Relaxed structures: Fm-3m KF(100) on P-3m1 CaCd2As2(0001)

6 cells of KF(100) on 5 of CaCd2As2(0001), with [01-1] along [1-100]; the film is strained by +2.1% and −1.8% in the plane and +0.2% along its normal. The learned potential PET-MAD placed the film on the substrate, for up to three pairs of terminations. DFT then relaxed up to 6 Å on each side of the interface, with the rest of the substrate held and the rest of the film rigid, and the same atoms of each slab alone.

The interface (40 As, 20 Ca, 40 Cd, 42 F and 42 K atoms), relaxed in r2SCAN+rVV10:
184
Lattice="0 7.617 0 -10.9942 -3.8085 0 0 0 60.48" pbc="T T F"
Cd -8.797 -2.537 7.846
Cd -6.598 1.271 7.846
Cd -2.201 1.271 7.846
Cd -4.399 5.08 7.846
Cd -0.002 5.08 7.846
As -6.601 -1.268 8.415
As -8.8 2.54 8.415
As -4.402 2.54 8.415
As -0.004 2.54 8.415
As -2.203 6.349 8.415
Ca -10.992 -3.804 10.219
Ca -8.793 0.005 10.219
Ca -4.396 0.005 10.219
Ca -6.595 3.813 10.219
Ca -2.197 3.813 10.219
As -8.796 -2.539 11.901
As -6.597 1.27 11.901
As -2.2 1.27 11.901
As -4.398 5.078 11.901
As -0.001 5.078 11.901
Cd -6.596 -1.27 12.812
Cd -8.795 2.539 12.812
Cd -4.398 2.539 12.812
Cd 0 2.539 12.812
Cd -2.199 6.348 12.812
Cd -8.795 -2.539 14.719
Cd -6.596 1.27 14.719
Cd -2.199 1.27 14.719
Cd -4.398 5.078 14.719
Cd 0 5.078 14.719
As -6.596 -1.27 15.656
As -8.795 2.539 15.656
As -4.398 2.539 15.656
As 0 2.539 15.656
As -2.199 6.348 15.656
Ca -8.795 0 17.343
Ca -4.398 0 17.343
Ca 0 0 17.343
Ca -6.596 3.809 17.343
Ca -2.199 3.809 17.343
As -8.795 -2.539 19.03
As -6.596 1.27 19.03
As -2.199 1.27 19.03
As -4.398 5.078 19.03
As 0 5.078 19.03
Cd -6.596 -1.27 19.967
Cd -8.795 2.539 19.967
Cd -4.398 2.539 19.967
Cd 0 2.539 19.967
Cd -2.199 6.348 19.967
Cd -8.795 -2.539 21.874
Cd -6.596 1.27 21.874
Cd -2.199 1.27 21.874
Cd -4.398 5.078 21.874
Cd 0 5.078 21.874
As -6.596 -1.27 22.811
As -8.795 2.539 22.811
As -4.398 2.539 22.811
As 0 2.539 22.811
As -2.199 6.348 22.811
Ca -8.795 0 24.498
Ca -4.398 0 24.498
Ca 0 0 24.498
Ca -6.596 3.809 24.498
Ca -2.199 3.809 24.498
As -8.795 -2.539 26.185
As -6.596 1.27 26.185
As -2.199 1.27 26.185
As -4.398 5.078 26.185
As 0 5.078 26.185
Cd -6.596 -1.27 27.122
Cd -8.795 2.539 27.122
Cd -4.398 2.539 27.122
Cd 0 2.539 27.122
Cd -2.199 6.348 27.122
Cd -8.795 -2.539 29.029
Cd -6.596 1.27 29.029
Cd -2.199 1.27 29.029
Cd -4.398 5.078 29.029
Cd 0 5.078 29.029
As 0.001 2.541 29.942
As -6.598 -1.271 29.951
As -8.789 2.537 29.97
As -4.396 2.538 29.951
As -2.204 6.345 29.97
Ca -8.8 -0.025 31.628
Ca -4.445 0.018 31.642
Ca 0 0.028 31.609
Ca -6.552 3.827 31.642
Ca -2.196 3.782 31.627
As -8.834 -2.518 33.367
As -2.17 1.29 33.364
As 0.001 5.06 33.443
As -6.524 1.279 33.461
As -4.475 5.089 33.466
Cd -8.75 2.549 33.87
Cd -2.241 6.356 33.86
Cd -6.71 -1.243 34.207
Cd -0.006 2.531 34.218
Cd -4.292 2.565 34.207
F -7.266 -1.193 36.605
F -3.766 2.615 36.605
F -0.021 2.605 36.608
K -9.187 0.755 36.729
K -1.855 4.566 36.727
K -9.174 -3.122 36.798
K -5.532 0.717 36.825
K -1.867 0.685 36.798
K -5.506 4.522 36.823
F -3.658 -1.169 36.96
F -7.388 2.639 36.951
F -0.025 6.455 36.987
F -9.18 -3.043 39.448
K -7.333 -1.181 39.406
F -9.181 0.681 39.412
F -1.86 0.765 39.449
K -3.706 2.628 39.408
K -0.023 2.628 39.402
F -1.86 4.489 39.412
K -3.663 -1.183 39.475
F -5.522 0.725 39.455
K -7.379 2.626 39.472
F -5.52 4.531 39.454
K -0.024 6.433 39.476
K -9.186 -3.082 42.078
F -7.354 -1.178 42.078
F -3.689 -1.178 42.078
K -9.186 0.726 42.078
K -5.521 0.726 42.078
K -1.857 0.726 42.078
F -7.354 2.63 42.078
F -3.689 2.63 42.078
F -0.024 2.63 42.078
K -5.521 4.535 42.078
K -1.857 4.535 42.078
F -0.024 6.439 42.078
F -9.186 -3.082 44.721
K -7.354 -1.178 44.721
K -3.689 -1.178 44.721
F -9.186 0.726 44.721
F -5.521 0.726 44.721
F -1.857 0.726 44.721
K -7.354 2.63 44.721
K -3.689 2.63 44.721
K -0.024 2.63 44.721
F -5.521 4.535 44.721
F -1.857 4.535 44.721
K -0.024 6.439 44.721
K -9.186 -3.082 47.364
F -7.354 -1.178 47.364
F -3.689 -1.178 47.364
K -9.186 0.726 47.364
K -5.521 0.726 47.364
K -1.857 0.726 47.364
F -7.354 2.63 47.364
F -3.689 2.63 47.364
F -0.024 2.63 47.364
K -5.521 4.535 47.364
K -1.857 4.535 47.364
F -0.024 6.439 47.364
F -9.183 -3.078 50.02
K -7.344 -1.171 50.008
K -3.679 -1.171 50.008
F -9.183 0.73 50.02
F -5.519 0.73 50.02
F -1.854 0.73 50.02
K -7.344 2.638 50.008
K -3.679 2.638 50.008
K -0.015 2.638 50.008
F -5.519 4.539 50.02
F -1.854 4.539 50.02
K -0.015 6.446 50.008
F -7.354 -1.18 52.631
F -3.689 -1.18 52.631
F -7.354 2.629 52.631
F -3.689 2.629 52.631
F -0.024 2.629 52.631
F -0.024 6.437 52.631
K -9.186 -3.083 52.653
K -9.186 0.726 52.653
K -5.521 0.726 52.653
K -1.856 0.726 52.653
K -5.521 4.534 52.653
K -1.856 4.534 52.653

The strained slab of Fm-3m KF(100) alone (42 F and 42 K atoms), relaxed in r2SCAN+rVV10:
84
Lattice="0 7.617 0 -10.9942 -3.8085 0 0 0 30.24" pbc="T T F"
K -9.188 -3.059 7.187
F -7.356 -1.155 7.206
F -3.691 -1.155 7.206
K -9.188 0.749 7.187
K -5.523 0.749 7.187
K -1.859 0.749 7.187
F -7.356 2.653 7.206
F -3.691 2.653 7.206
F -0.026 2.653 7.206
K -5.523 4.558 7.187
K -1.859 4.558 7.187
F -0.026 6.462 7.206
F -9.188 -3.059 9.827
K -7.356 -1.155 9.836
K -3.691 -1.155 9.836
F -9.188 0.75 9.827
F -5.524 0.75 9.827
F -1.859 0.75 9.827
K -7.356 2.653 9.836
K -3.691 2.654 9.836
K -0.026 2.654 9.836
F -5.524 4.558 9.827
F -1.859 4.558 9.827
K -0.026 6.462 9.836
K -9.188 -3.059 12.477
F -7.356 -1.155 12.477
F -3.691 -1.155 12.477
K -9.188 0.749 12.477
K -5.523 0.749 12.477
K -1.858 0.749 12.477
F -7.356 2.653 12.477
F -3.691 2.653 12.477
F -0.026 2.653 12.477
K -5.523 4.558 12.477
K -1.858 4.558 12.477
F -0.026 6.462 12.477
F -9.188 -3.059 15.12
K -7.356 -1.155 15.12
K -3.691 -1.155 15.12
F -9.188 0.749 15.12
F -5.523 0.749 15.12
F -1.858 0.749 15.12
K -7.356 2.653 15.12
K -3.691 2.653 15.12
K -0.026 2.653 15.12
F -5.523 4.558 15.12
F -1.858 4.558 15.12
K -0.026 6.462 15.12
K -9.188 -3.059 17.763
F -7.356 -1.155 17.763
F -3.691 -1.155 17.763
K -9.188 0.749 17.763
K -5.523 0.749 17.763
K -1.858 0.749 17.763
F -7.356 2.653 17.763
F -3.691 2.653 17.763
F -0.026 2.653 17.763
K -5.523 4.558 17.763
K -1.858 4.558 17.763
F -0.026 6.462 17.763
F -9.185 -3.055 20.419
K -7.346 -1.148 20.407
K -3.681 -1.148 20.407
F -9.185 0.753 20.419
F -5.521 0.753 20.419
F -1.856 0.753 20.419
K -7.346 2.661 20.407
K -3.681 2.661 20.407
K -0.017 2.661 20.407
F -5.521 4.562 20.419
F -1.856 4.562 20.419
K -0.017 6.469 20.407
F -7.356 -1.157 23.03
F -3.691 -1.157 23.03
F -7.356 2.652 23.03
F -3.691 2.652 23.03
F -0.026 2.652 23.03
F -0.026 6.46 23.03
K -9.188 -3.06 23.053
K -9.188 0.749 23.053
K -5.523 0.749 23.053
K -1.858 0.749 23.053
K -5.523 4.557 23.053
K -1.858 4.557 23.053
